Relaxed structures from a DFT study of interstitial O at the Σ5 (310)[001] symmetric tilt grain boundary in fluorite NiSi2

They can include metastable forms and reference structures, such as a clean host or a free molecule. Learned potentials proposed many of the starting structures, and made any amorphous part.

A periodic cell (56 Ni, 1 O and 112 Si atoms), relaxed in r2SCAN with the first 26 atoms held:
169
Lattice="5.3861 8.5162 0 -5.3861 8.5162 0 0 0 24.5604" pbc="T T T"
Ni -2.555 5.174 0.981
Ni 2.831 5.174 0.981
Si -3.897 9 1.099
Si 1.489 9.001 1.099
Si -1.43 9.138 1.162
Si 3.956 9.138 1.162
Ni 0.074 2.162 1.95
Ni 0.074 10.678 1.95
Ni -0.148 6.167 22.592
Ni -0.148 14.683 22.592
Si -3.992 10.443 22.722
Si 1.394 10.443 22.722
Si -1.388 10.543 22.737
Si 3.998 10.544 22.737
Si -1.474 4.523 23.595
Si -1.474 13.039 23.595
Si 1.407 4.787 23.678
Ni -2.56 8.873 23.684
Ni 2.826 8.874 23.684
Si 1.407 13.303 23.678
Ni -4.142 7.049 24.383
Si -1.248 7.027 24.362
Ni 1.244 7.049 24.383
Si 4.138 7.027 24.362
Si 0.133 2.947 24.469
Si 0.133 11.463 24.469
Si -3.949 6.651 2.03
Si 1.439 6.653 2.03
Si -1.299 6.668 2.139
Si 4.086 6.668 2.141
Si -1.288 4 2.628
Si 1.468 4.003 2.639
Si -1.287 12.514 2.631
Si 1.468 12.521 2.635
Ni -2.606 8.321 3.019
Ni 2.781 8.322 3.025
Ni 0.089 5.731 3.65
Si -3.968 10.027 3.688
Si -1.247 10.029 3.716
Si 1.417 10.028 3.69
Si 4.141 10.032 3.717
Ni 0.087 14.246 3.651
Ni -2.607 11.736 4.501
Ni 2.777 11.745 4.499
Si -3.978 7.43 4.584
Si -1.238 7.45 4.624
Si 1.407 7.429 4.587
Si 4.15 7.448 4.629
Si -1.267 4.898 5.323
Si 1.443 4.894 5.319
Si -1.274 13.412 5.324
Si 1.437 13.412 5.325
Ni 0.106 0.636 5.435
Ni 0.1 9.151 5.433
Si -1.266 2.341 6.196
Si 1.467 2.334 6.213
Si -1.268 10.853 6.208
Si 1.452 10.86 6.2
Ni -2.618 6.584 6.267
Ni 2.767 6.579 6.273
Ni 0.097 4.042 6.992
Ni 0.078 12.562 6.996
Si -3.951 8.294 7.118
Si -1.255 8.289 7.115
Si 1.427 8.286 7.116
Si 4.126 8.291 7.111
Si -1.251 5.708 7.908
Si 1.413 5.716 7.93
Ni -2.566 9.978 7.932
Ni 2.8 9.982 7.9
Si -1.262 14.226 7.931
Si 1.402 14.235 7.911
Si -1.253 3.189 8.69
Si 1.463 3.189 8.691
Si -1.243 11.711 8.732
Si 1.441 11.693 8.681
Ni 0.054 7.411 8.785
Ni 0.052 15.938 8.777
Ni -2.609 4.841 9.54
Ni 2.783 4.854 9.592
Si -3.953 9.12 9.602
Si 1.427 9.122 9.589
Si -1.292 9.147 9.82
Si 4.085 9.162 9.767
Ni 0.143 2.378 10.277
Ni 0.153 10.889 10.313
Si -3.974 6.523 10.444
Si -1.394 6.622 10.442
Si 1.409 6.546 10.485
Si 4.021 6.624 10.468
Si 1.45 4.008 11.301
Si 1.505 12.497 11.306
Si -1.392 3.786 11.358
Ni -2.813 8.203 11.408
Ni 2.61 8.244 11.382
Si -1.396 12.24 11.432
Si -4.198 10.01 12.085
Si 1.31 10.022 12.082
Ni 4.155 10.092 12.086
Si -0.15 5.614 12.19
Ni -1.125 9.962 12.165
Si -0.047 14.085 12.176
Ni -2.885 11.741 13.209
O 2.653 6.036 13.335
Si 4.073 8.187 13.338
Ni 2.598 11.909 13.258
Si 1.7 7.409 13.382
Si -3.917 7.919 13.449
Si -1.476 8.052 13.418
Ni 0.026 14.885 14.224
Ni -0.169 6.315 14.264
Si 3.947 10.43 14.319
Si -1.881 13.521 14.346
Si -1.428 10.434 14.368
Si 1.313 10.392 14.404
Si -4.113 10.337 14.456
Si 1.147 4.442 14.994
Si -1.531 4.511 14.961
Si 1.269 13.004 14.953
Ni 2.632 8.685 15.222
Ni -2.779 8.729 15.334
Ni -0.122 2.754 15.985
Si -4.116 6.998 16.021
Si -1.436 7.022 16.001
Si 1.206 7.046 15.976
Si 4.01 7.012 15.962
Ni -0.004 11.23 15.991
Ni 2.576 5.333 16.726
Ni -2.77 5.294 16.828
Si 1.283 9.546 16.884
Si -4.149 9.584 16.931
Si -1.394 9.623 16.88
Si 3.952 9.57 16.865
Si -1.426 12.169 17.538
Si -1.444 3.622 17.641
Si 1.284 3.637 17.599
Si 1.268 12.138 17.629
Ni -0.099 7.884 17.725
Ni -0.103 16.39 17.726
Si -1.446 6.184 18.507
Si 1.277 6.186 18.474
Si -1.473 14.683 18.459
Si 1.268 14.696 18.502
Ni 2.629 10.445 18.562
Ni -2.764 10.475 18.552
Ni -0.068 4.482 19.287
Ni -0.099 13.006 19.288
Si -4.123 8.758 19.391
Si -1.423 8.767 19.395
Si 1.262 8.753 19.389
Si 3.968 8.75 19.404
Si -1.395 2.81 20.2
Si 1.273 2.826 20.205
Ni -2.802 7.077 20.207
Ni 2.582 7.067 20.199
Si -1.407 11.337 20.187
Si 1.26 11.343 20.189
Si 1.252 5.346 20.997
Si -1.439 5.357 20.969
Si -1.444 13.874 20.972
Si 1.242 13.866 20.993
Ni -0.036 1.117 21.062
Ni -0.044 9.639 21.056
Ni -2.771 12.215 21.846
Ni 2.612 12.216 21.832
Si -1.419 7.942 21.878
Si 3.966 7.936 21.874
Si -4.075 7.904 22.088
Si 1.308 7.906 22.08

A slab (56 Ni, 1 O and 112 Si atoms), relaxed in r2SCAN with the first 26 atoms held:
169
Lattice="5.3861 8.5162 0 -5.3861 8.5162 0 0 0 37.64" pbc="T T F"
Ni -0.23 6.217 18.13
Ni -0.23 14.733 18.13
Si -4.056 10.479 18.212
Si 1.33 10.479 18.212
Si -1.439 10.577 18.234
Si 3.947 10.577 18.234
Si -1.525 4.531 19.101
Si -1.525 13.046 19.101
Si 1.354 4.805 19.171
Ni -2.628 8.946 19.198
Ni 2.758 8.946 19.198
Si 1.354 13.321 19.171
Ni -4.043 7.02 19.839
Si -1.496 6.996 19.829
Ni 1.343 7.019 19.839
Si 3.89 6.996 19.829
Si 0.082 2.97 19.974
Si 0.082 11.487 19.974
Ni -2.606 5.163 21.07
Ni 2.78 5.162 21.07
Si -3.947 8.991 21.174
Si 1.439 8.991 21.174
Si -1.452 9.127 21.224
Si 3.934 9.127 21.224
Ni 0.034 2.175 22.011
Ni 0.034 10.691 22.011
O -2.84 10.91 6.487
Si 2.366 12.791 6.465
Si 1.357 10.811 7.153
Si 3.748 10.962 7.276
Si 1.216 2.789 7.443
Si -1.48 11.243 7.428
Si -1.561 13.584 8.016
Si 1.364 5.119 8.053
Ni -0.121 1.082 8.206
Ni -0.134 9.557 8.182
Si 1.349 14.017 8.187
Si -4.035 7.89 8.747
Si -1.536 7.838 8.854
Si 1.365 7.954 8.905
Si 3.783 7.956 8.879
Ni 2.509 12.129 8.95
Ni -2.791 11.989 9.264
Ni 0.016 6.209 9.685
Ni -0.256 14.687 9.675
Si 1.197 10.444 9.796
Si 3.905 10.491 9.812
Si -1.47 10.283 9.854
Si -4.18 10.358 9.872
Si -1.42 4.532 10.47
Si 1.16 12.994 10.58
Si 1.198 4.503 10.665
Ni -2.859 8.652 10.711
Si -1.451 13.01 10.698
Ni 2.568 8.847 10.766
Si -4.248 7.005 11.406
Si -1.415 6.996 11.363
Si 1.217 7.091 11.426
Si 3.9 7.09 11.414
Ni -0.129 2.799 11.532
Ni -0.134 11.274 11.533
Ni -2.827 5.342 12.251
Si -1.505 9.582 12.341
Ni 2.567 5.421 12.35
Si -4.174 9.589 12.353
Si 1.212 9.622 12.398
Si 3.915 9.649 12.385
Si -1.498 3.667 13.14
Si 1.228 3.685 13.159
Ni -0.158 7.895 13.15
Si -1.488 12.189 13.159
Si 1.24 12.166 13.156
Ni -0.152 16.414 13.158
Si -1.521 6.228 13.984
Si 1.21 6.253 14.026
Si 3.885 6.252 14.042
Ni -2.821 10.497 14.031
Si 1.229 14.749 13.98
Ni 2.574 10.493 14.082
Ni -0.145 4.538 14.804
Ni -0.121 13.05 14.803
Si -4.185 8.791 14.857
Si -1.471 8.79 14.871
Si 1.194 8.787 14.863
Si 3.919 8.784 14.883
Si -1.457 2.858 15.714
Si 1.208 2.857 15.695
Ni -2.862 7.125 15.708
Ni 2.52 7.134 15.738
Si -1.458 11.366 15.696
Si 1.214 11.378 15.719
Ni -0.093 1.143 16.544
Si -1.502 5.408 16.484
Si 1.175 5.405 16.522
Ni -0.101 9.661 16.543
Si -1.496 13.922 16.485
Si 1.184 13.922 16.521
Ni -2.832 12.255 17.326
Ni 2.556 12.261 17.346
Si -1.479 7.989 17.384
Si 3.91 7.994 17.396
Si -4.133 7.934 17.596
Si 1.249 7.939 17.606
Si -4.003 6.657 22.083
Si 1.383 6.656 22.083
Si -1.303 6.675 22.176
Si 4.084 6.674 22.176
Si -1.335 3.992 22.71
Si 1.429 3.998 22.711
Si -1.335 12.508 22.71
Si 1.429 12.514 22.71
Ni -2.645 8.308 23.073
Ni 2.741 8.306 23.073
Ni 0.05 5.703 23.705
Si -4.003 10.022 23.745
Si 1.383 10.021 23.745
Ni 0.05 14.219 23.704
Si -1.296 10.026 23.768
Si 4.09 10.025 23.768
Si -4.014 7.4 24.64
Si 1.373 7.4 24.641
Ni -2.651 11.721 24.561
Ni 2.735 11.72 24.56
Si -1.279 7.413 24.668
Si 4.108 7.413 24.668
Ni 0.054 0.624 25.441
Si -1.29 4.852 25.393
Si 1.382 4.851 25.398
Ni 0.054 9.14 25.442
Si -1.29 13.369 25.393
Si 1.382 13.366 25.398
Si -1.313 2.314 26.279
Si 1.408 2.315 26.28
Ni -2.649 6.517 26.29
Ni 2.737 6.517 26.29
Si -1.313 10.83 26.28
Si 1.408 10.831 26.28
Ni 0.044 3.989 27.087
Si -3.963 8.265 27.103
Si -1.329 8.266 27.103
Si 1.423 8.265 27.103
Si 4.057 8.266 27.103
Ni 0.044 12.505 27.087
Ni -2.643 9.941 27.924
Ni 2.743 9.941 27.924
Si -1.293 5.669 27.983
Si 1.383 5.669 27.982
Si -1.293 14.185 27.983
Si 1.383 14.185 27.982
Ni 0.045 7.41 28.638
Ni 0.044 15.926 28.638
Si -1.333 3.156 28.884
Si 1.426 3.153 28.878
Si -1.333 11.671 28.884
Si 1.426 11.669 28.879
Ni -2.649 4.89 29.619
Ni 2.737 4.89 29.619
Si -3.997 9.032 29.715
Si -1.296 9.034 29.721
Si 1.389 9.033 29.714
Si 4.09 9.035 29.72
Ni 0.049 2.181 30.316
Ni 0.048 10.697 30.316
Si -1.156 6.488 30.468
Si 1.247 6.486 30.469
Si -1.157 15.004 30.468
Si 1.246 15.002 30.469
Ni -2.649 7.996 31.139
Ni 2.737 7.997 31.139

A slab (56 Ni and 112 Si atoms), relaxed in r2SCAN with the first 26 atoms held:
168
Lattice="5.3861 8.5162 0 -5.3861 8.5162 0 0 0 37.64" pbc="T T F"
Ni -0.23 6.217 18.13
Ni -0.23 14.733 18.13
Si -4.056 10.479 18.212
Si 1.33 10.479 18.212
Si -1.439 10.577 18.234
Si 3.947 10.577 18.234
Si -1.525 4.531 19.101
Si -1.525 13.046 19.101
Si 1.354 4.805 19.171
Ni -2.628 8.946 19.198
Ni 2.758 8.946 19.198
Si 1.354 13.321 19.171
Ni -4.043 7.02 19.839
Si -1.496 6.996 19.829
Ni 1.343 7.019 19.839
Si 3.89 6.996 19.829
Si 0.082 2.97 19.974
Si 0.082 11.487 19.974
Ni -2.606 5.163 21.07
Ni 2.78 5.162 21.07
Si -3.947 8.991 21.174
Si 1.439 8.991 21.174
Si -1.452 9.127 21.224
Si 3.934 9.127 21.224
Ni 0.034 2.175 22.011
Ni 0.034 10.691 22.011
Si 2.378 12.791 6.485
Si 1.367 10.806 7.184
Si 3.726 10.937 7.291
Si 1.352 2.759 7.399
Si -1.605 11.222 7.387
Si -1.57 13.562 8.012
Si 1.376 5.092 8.058
Ni -0.079 1.095 8.172
Ni -0.174 9.561 8.159
Si 1.341 14.005 8.192
Si -4.036 7.892 8.782
Si -1.54 7.843 8.874
Si 1.356 7.957 8.872
Si 3.792 7.975 8.851
Ni 2.506 12.125 8.969
Ni -2.785 11.996 9.304
Ni 0.012 6.209 9.678
Ni -0.251 14.698 9.671
Si 1.183 10.436 9.786
Si 3.918 10.48 9.803
Si -1.458 10.3 9.859
Si -4.186 10.375 9.869
Si -1.423 4.534 10.477
Si 1.164 12.999 10.588
Si 1.195 4.504 10.674
Ni -2.857 8.663 10.721
Ni 2.565 8.842 10.744
Si -1.446 13.019 10.708
Si -4.25 7.01 11.407
Si -1.411 6.999 11.363
Si 1.215 7.09 11.417
Si 3.897 7.091 11.407
Ni -0.14 2.798 11.532
Ni -0.125 11.278 11.537
Ni -2.825 5.353 12.258
Si -1.501 9.589 12.344
Ni 2.564 5.425 12.359
Si -4.177 9.597 12.355
Si 1.219 9.621 12.392
Si 3.906 9.646 12.376
Si -1.501 3.67 13.14
Ni -0.153 7.899 13.15
Si 1.227 3.686 13.157
Si -1.488 12.192 13.161
Si 1.243 12.17 13.158
Ni -0.158 16.418 13.156
Si -1.518 6.233 13.986
Si 1.21 6.256 14.03
Si 3.884 6.255 14.045
Ni -2.821 10.502 14.035
Si 1.226 14.754 13.981
Ni 2.574 10.494 14.081
Ni -0.145 4.539 14.804
Ni -0.12 13.053 14.803
Si -4.185 8.794 14.855
Si -1.471 8.793 14.869
Si 1.196 8.788 14.863
Si 3.917 8.786 14.884
Si -1.456 2.858 15.713
Si 1.208 2.86 15.697
Ni -2.863 7.127 15.709
Ni 2.52 7.137 15.744
Si -1.458 11.368 15.698
Si 1.213 11.379 15.717
Ni -0.093 1.144 16.543
Si -1.503 5.409 16.483
Si 1.175 5.406 16.522
Ni -0.102 9.663 16.542
Si -1.496 13.923 16.485
Si 1.185 13.923 16.521
Ni -2.832 12.256 17.329
Ni 2.556 12.26 17.345
Si -1.479 7.99 17.384
Si 3.911 7.995 17.397
Si -4.133 7.935 17.597
Si 1.249 7.939 17.607
Si -4.003 6.657 22.083
Si 1.383 6.656 22.083
Si -1.302 6.674 22.177
Si 4.084 6.674 22.176
Si -1.335 3.992 22.71
Si 1.429 3.997 22.711
Si -1.335 12.508 22.71
Si 1.429 12.513 22.71
Ni -2.645 8.307 23.073
Ni 2.741 8.306 23.073
Ni 0.05 5.703 23.705
Si -4.002 10.021 23.745
Si 1.383 10.02 23.745
Ni 0.05 14.219 23.704
Si -1.296 10.025 23.768
Si 4.09 10.024 23.768
Si -4.013 7.399 24.64
Si 1.373 7.399 24.64
Ni -2.651 11.719 24.561
Ni 2.735 11.719 24.56
Si -1.278 7.413 24.667
Si 4.108 7.413 24.668
Ni 0.055 0.623 25.441
Si 1.383 4.849 25.398
Si -1.29 4.851 25.393
Ni 0.054 9.139 25.442
Si -1.289 13.368 25.393
Si 1.382 13.365 25.398
Si -1.313 2.313 26.279
Si 1.408 2.314 26.28
Ni -2.649 6.516 26.289
Ni 2.737 6.516 26.29
Si -1.313 10.829 26.279
Si 1.408 10.83 26.279
Ni 0.044 3.988 27.087
Si -3.962 8.264 27.103
Si -1.328 8.264 27.103
Si 1.424 8.264 27.103
Si 4.058 8.265 27.103
Ni 0.045 12.504 27.087
Ni -2.642 9.94 27.924
Ni 2.744 9.94 27.924
Si -1.293 5.668 27.982
Si 1.383 5.668 27.982
Si -1.293 14.184 27.982
Si 1.384 14.184 27.982
Ni 0.045 7.409 28.637
Ni 0.045 15.925 28.637
Si -1.333 3.154 28.884
Si 1.426 3.151 28.878
Si -1.333 11.67 28.884
Si 1.426 11.668 28.878
Ni -2.649 4.889 29.619
Ni 2.737 4.888 29.619
Si -3.996 9.031 29.714
Si -1.295 9.033 29.72
Si 1.39 9.031 29.714
Si 4.091 9.033 29.72
Ni 0.049 2.18 30.315
Ni 0.049 10.696 30.316
Si -1.155 6.486 30.467
Si 1.247 6.484 30.468
Si -1.156 15.002 30.468
Si 1.247 15 30.468
Ni -2.648 7.994 31.139
Ni 2.738 7.995 31.139

A slab (56 Ni, 1 O and 112 Si atoms), relaxed in r2SCAN with the first 26 atoms held:
169
Lattice="5.3861 8.5162 0 -5.3861 8.5162 0 0 0 37.64" pbc="T T F"
Ni -0.23 6.217 18.13
Ni -0.23 14.733 18.13
Si -4.056 10.479 18.212
Si 1.33 10.479 18.212
Si -1.439 10.577 18.234
Si 3.947 10.577 18.234
Si -1.525 4.531 19.101
Si -1.525 13.046 19.101
Si 1.354 4.805 19.171
Ni -2.628 8.946 19.198
Ni 2.758 8.946 19.198
Si 1.354 13.321 19.171
Ni -4.043 7.02 19.839
Si -1.496 6.996 19.829
Ni 1.343 7.019 19.839
Si 3.89 6.996 19.829
Si 0.082 2.97 19.974
Si 0.082 11.487 19.974
Ni -2.606 5.163 21.07
Ni 2.78 5.162 21.07
Si -3.947 8.991 21.174
Si 1.439 8.991 21.174
Si -1.452 9.127 21.224
Si 3.934 9.127 21.224
Ni 0.034 2.175 22.011
Ni 0.034 10.691 22.011
Si 2.367 4.403 6.62
O -2.328 10.042 6.606
Si 2.597 12.682 6.572
Si -3.834 10.712 7.024
Si 0.984 11.178 7.317
Si -1.39 11.238 7.377
Si -0.923 3.201 7.662
Ni -0.037 1.066 8.146
Si 1.044 13.599 8.095
Si 0.729 4.889 8.165
Ni -0.062 9.44 8.306
Si -4.033 7.87 8.837
Si 1.409 7.822 8.921
Si 3.848 7.904 8.893
Si -1.593 7.834 8.963
Ni -2.86 12.018 8.982
Ni 2.544 12.063 9.03
Ni -0.084 14.732 9.723
Ni -0.074 6.228 9.811
Si -4.164 10.387 9.828
Si -1.492 10.365 9.806
Si 1.249 10.382 9.831
Si 3.929 10.371 9.767
Si -1.472 13.028 10.501
Si -1.475 4.524 10.574
Si 1.224 4.46 10.606
Si 1.211 13.003 10.607
Ni -2.854 8.753 10.784
Ni 2.593 8.774 10.79
Si -4.199 7.038 11.443
Si -1.459 7.049 11.439
Si 3.946 7.033 11.396
Ni -0.134 2.781 11.516
Si 1.218 7.069 11.469
Ni -0.135 11.296 11.493
Ni -2.829 5.374 12.335
Ni 2.576 5.367 12.306
Si -4.191 9.612 12.379
Si -1.48 9.623 12.364
Si 1.21 9.618 12.371
Si 3.92 9.632 12.383
Si -1.49 3.667 13.139
Si 1.233 3.666 13.148
Si -1.484 12.182 13.123
Si 1.222 12.178 13.146
Ni -0.148 7.921 13.191
Ni -0.156 16.412 13.177
Si -1.506 6.244 14.02
Si 1.224 6.242 13.997
Si 3.88 6.232 14.017
Si 1.217 14.756 14.016
Ni -2.821 10.502 14.051
Ni 2.561 10.504 14.06
Ni -0.13 4.536 14.797
Ni -0.137 13.042 14.803
Si -4.184 8.791 14.864
Si -1.474 8.8 14.888
Si 1.203 8.799 14.877
Si 3.908 8.791 14.88
Si -1.455 2.859 15.698
Si 1.208 2.863 15.704
Ni -2.862 7.132 15.73
Ni 2.521 7.127 15.725
Si -1.46 11.369 15.7
Si 1.207 11.377 15.71
Ni -0.099 1.148 16.542
Si -1.497 5.407 16.483
Si 1.181 5.403 16.519
Si -1.501 13.921 16.483
Si 1.181 13.919 16.518
Ni -0.099 9.666 16.555
Ni -2.831 12.255 17.336
Ni 2.558 12.257 17.335
Si -1.476 7.992 17.392
Si 3.91 7.992 17.39
Si -4.137 7.939 17.601
Si 1.248 7.937 17.599
Si -4.002 6.657 22.083
Si 1.384 6.657 22.082
Si -1.303 6.674 22.176
Si 4.084 6.674 22.176
Si -1.335 3.992 22.71
Si 1.429 3.997 22.71
Si -1.335 12.508 22.71
Si 1.429 12.513 22.71
Ni -2.645 8.307 23.074
Ni 2.742 8.307 23.073
Ni 0.05 5.703 23.704
Si -4.002 10.021 23.745
Si 1.384 10.021 23.745
Ni 0.05 14.219 23.704
Si -1.295 10.025 23.768
Si 4.091 10.024 23.768
Si -4.013 7.4 24.64
Si 1.373 7.399 24.64
Ni -2.651 11.719 24.561
Ni 2.735 11.719 24.56
Si -1.278 7.413 24.668
Si 4.108 7.413 24.668
Ni 0.055 0.623 25.442
Si 1.383 4.849 25.398
Si -1.289 4.851 25.392
Ni 0.055 9.139 25.442
Si -1.289 13.368 25.393
Si 1.383 13.366 25.398
Si -1.313 2.313 26.279
Si 1.408 2.314 26.28
Ni -2.649 6.516 26.29
Ni 2.738 6.516 26.289
Si -1.313 10.83 26.28
Si 1.408 10.83 26.28
Ni 0.045 3.988 27.087
Si -3.962 8.264 27.103
Si -1.328 8.265 27.103
Si 1.424 8.264 27.103
Si 4.058 8.265 27.103
Ni 0.045 12.504 27.087
Ni -2.642 9.94 27.924
Ni 2.744 9.94 27.924
Si -1.292 5.669 27.983
Si 1.384 5.668 27.982
Si -1.292 14.185 27.982
Si 1.383 14.184 27.982
Ni 0.045 7.409 28.638
Ni 0.045 15.925 28.638
Si -1.333 3.155 28.884
Si 1.427 3.152 28.878
Si -1.333 11.671 28.884
Si 1.427 11.668 28.878
Ni -2.648 4.889 29.619
Ni 2.738 4.889 29.619
Si -3.996 9.032 29.715
Si -1.295 9.033 29.721
Si 1.39 9.032 29.714
Si 4.091 9.034 29.72
Ni 0.049 2.18 30.316
Ni 0.049 10.697 30.316
Si -1.155 6.487 30.468
Si 1.248 6.485 30.468
Si -1.157 15.003 30.468
Si 1.247 15.001 30.469
Ni -2.648 7.995 31.139
Ni 2.738 7.996 31.139

A slab (56 Ni, 1 O and 112 Si atoms), relaxed in r2SCAN with the first 26 atoms held:
169
Lattice="5.3861 8.5162 0 -5.3861 8.5162 0 0 0 37.64" pbc="T T F"
Ni -0.23 6.217 18.13
Ni -0.23 14.733 18.13
Si -4.056 10.479 18.212
Si 1.33 10.479 18.212
Si -1.439 10.577 18.234
Si 3.947 10.577 18.234
Si -1.525 4.531 19.101
Si -1.525 13.046 19.101
Si 1.354 4.805 19.171
Ni -2.628 8.946 19.198
Ni 2.758 8.946 19.198
Si 1.354 13.321 19.171
Ni -4.043 7.02 19.839
Si -1.496 6.996 19.829
Ni 1.343 7.019 19.839
Si 3.89 6.996 19.829
Si 0.082 2.97 19.974
Si 0.082 11.487 19.974
Ni -2.606 5.163 21.07
Ni 2.78 5.162 21.07
Si -3.947 8.991 21.174
Si 1.439 8.991 21.174
Si -1.452 9.127 21.224
Si 3.934 9.127 21.224
Ni 0.034 2.175 22.011
Ni 0.034 10.691 22.011
Si 2.379 12.7 6.437
Si -2.64 12.701 6.508
Si 1.227 2.59 7.288
Si 1.246 10.871 7.279
O 0.055 4.008 7.42
Si -1.31 2.927 7.477
Si -0.939 11.683 7.696
Ni -0.14 1.054 8.136
Si 0.783 13.385 8.091
Si 1.167 5.18 8.162
Ni -0.118 9.456 8.241
Si 1.355 7.82 8.846
Si -1.605 7.838 8.909
Si -4.056 7.911 8.883
Si 3.812 7.882 8.884
Ni 2.493 12.028 9.002
Ni -2.794 12.072 9.039
Ni -0.08 14.761 9.742
Ni -0.08 6.205 9.796
Si -4.17 10.396 9.791
Si -1.462 10.359 9.825
Si 3.905 10.387 9.798
Si 1.197 10.372 9.857
Si -1.482 4.515 10.516
Si 1.22 4.476 10.627
Si 1.203 13.007 10.604
Si -1.444 13.055 10.58
Ni -2.839 8.79 10.774
Ni 2.562 8.766 10.752
Si 3.926 7.047 11.399
Si -4.186 7.067 11.432
Si -1.463 7.061 11.417
Ni -0.131 2.78 11.492
Si 1.204 7.06 11.459
Ni -0.123 11.31 11.535
Ni -2.822 5.38 12.3
Ni 2.569 5.383 12.334
Si -4.189 9.622 12.382
Si -1.479 9.64 12.373
Si 1.211 9.615 12.375
Si 3.915 9.629 12.361
Si -1.485 3.675 13.116
Si 1.226 3.668 13.146
Si -1.489 12.191 13.146
Ni -0.155 7.922 13.177
Si 1.239 12.191 13.159
Ni -0.154 16.419 13.166
Si -1.51 6.248 14.009
Si 3.881 6.245 14.029
Si 1.218 6.251 14.007
Ni 2.576 10.503 14.045
Si 1.218 14.757 13.997
Ni -2.825 10.507 14.055
Ni -0.138 4.539 14.791
Ni -0.129 13.051 14.808
Si -4.187 8.797 14.863
Si -1.477 8.8 14.884
Si 1.203 8.802 14.867
Si 3.915 8.794 14.879
Si -1.454 2.859 15.697
Si 1.203 2.868 15.706
Ni -2.867 7.132 15.719
Ni 2.519 7.137 15.73
Si -1.457 11.375 15.702
Si 1.213 11.377 15.703
Ni -0.099 1.149 16.544
Si -1.501 5.409 16.48
Si 1.178 5.406 16.517
Ni -0.099 9.667 16.546
Si -1.501 13.926 16.485
Si 1.184 13.922 16.523
Ni -2.833 12.259 17.334
Ni 2.558 12.256 17.334
Si -1.476 7.993 17.389
Si 3.91 7.995 17.393
Si -4.137 7.939 17.599
Si 1.249 7.939 17.602
Si -4.003 6.657 22.082
Si 1.384 6.657 22.082
Si -1.303 6.675 22.176
Si 4.083 6.675 22.176
Si -1.335 3.992 22.709
Si 1.429 3.997 22.709
Si -1.335 12.508 22.71
Si 1.429 12.514 22.709
Ni -2.646 8.307 23.074
Ni 2.74 8.307 23.074
Ni 0.05 5.704 23.704
Si -4.003 10.021 23.745
Si 1.383 10.021 23.745
Ni 0.05 14.22 23.704
Si -1.296 10.025 23.768
Si 4.09 10.025 23.768
Si -4.014 7.401 24.64
Si 1.372 7.401 24.64
Ni -2.651 11.721 24.56
Ni 2.735 11.721 24.559
Si -1.278 7.414 24.668
Si 4.108 7.414 24.668
Ni 0.054 0.624 25.442
Si -1.29 4.853 25.392
Si 1.382 4.851 25.397
Ni 0.054 9.14 25.442
Si -1.29 13.369 25.392
Si 1.382 13.367 25.397
Si -1.313 2.315 26.279
Si 1.407 2.316 26.279
Ni -2.649 6.517 26.289
Ni 2.737 6.517 26.289
Si -1.313 10.831 26.279
Si 1.407 10.832 26.279
Ni 0.044 3.99 27.086
Si -3.963 8.266 27.102
Si -1.329 8.267 27.103
Si 1.423 8.266 27.102
Si 4.057 8.267 27.103
Ni 0.044 12.506 27.086
Ni -2.643 9.942 27.923
Ni 2.743 9.943 27.923
Si -1.293 5.671 27.982
Si 1.382 5.67 27.982
Si -1.293 14.187 27.982
Si 1.382 14.187 27.982
Ni 0.044 7.411 28.637
Ni 0.044 15.928 28.637
Si -1.334 3.157 28.883
Si 1.426 3.154 28.877
Si -1.334 11.673 28.883
Si 1.426 11.671 28.877
Ni -2.649 4.892 29.618
Ni 2.737 4.891 29.618
Si -3.997 9.034 29.714
Si -1.296 9.036 29.72
Si 1.389 9.035 29.713
Si 4.09 9.036 29.719
Ni 0.048 2.183 30.314
Ni 0.048 10.7 30.314
Si -1.156 6.489 30.467
Si 1.247 6.487 30.468
Si -1.158 15.006 30.467
Si 1.246 15.003 30.468
Ni -2.649 7.997 31.138
Ni 2.737 8 31.138
